Relaxed crystal structures

MgHg4Te5 (I-4), relaxed in r2SCAN+rVV10:
{"group": "I-4", "cell": {"a": 10.291, "c": 6.51}, "sites": [["Mg", "2a", 0, 0, 0], ["Hg", "8g", 0.4, 0.2007, 0.0003], ["Te", "2c", 0, 0.5, 0.25], ["Te", "8g", 0.1978, 0.0986, 0.2463]]}

Ag2MgSiTe4 (I-42m), relaxed in r2SCAN+rVV10:
{"group": "I-42m", "cell": {"a": 6.273, "c": 12.533}, "sites": [["Ag", "4d", 0, 0.5, 0.25], ["Mg", "2a", 0, 0, 0], ["Si", "2b", 0, 0, 0.5], ["Te", "8i", 0.2298, 0.2298, 0.3798]]}

Ag2MgSiTe4 (I-4), relaxed in r2SCAN+rVV10:
{"group": "I-4", "cell": {"a": 6.35, "c": 12.22}, "sites": [["Ag", "2a", 0, 0, 0], ["Ag", "2c", 0, 0.5, 0.25], ["Mg", "2b", 0, 0, 0.5], ["Si", "2d", 0, 0.5, 0.75], ["Te", "8g", 0.2301, 0.2679, 0.8687]]}
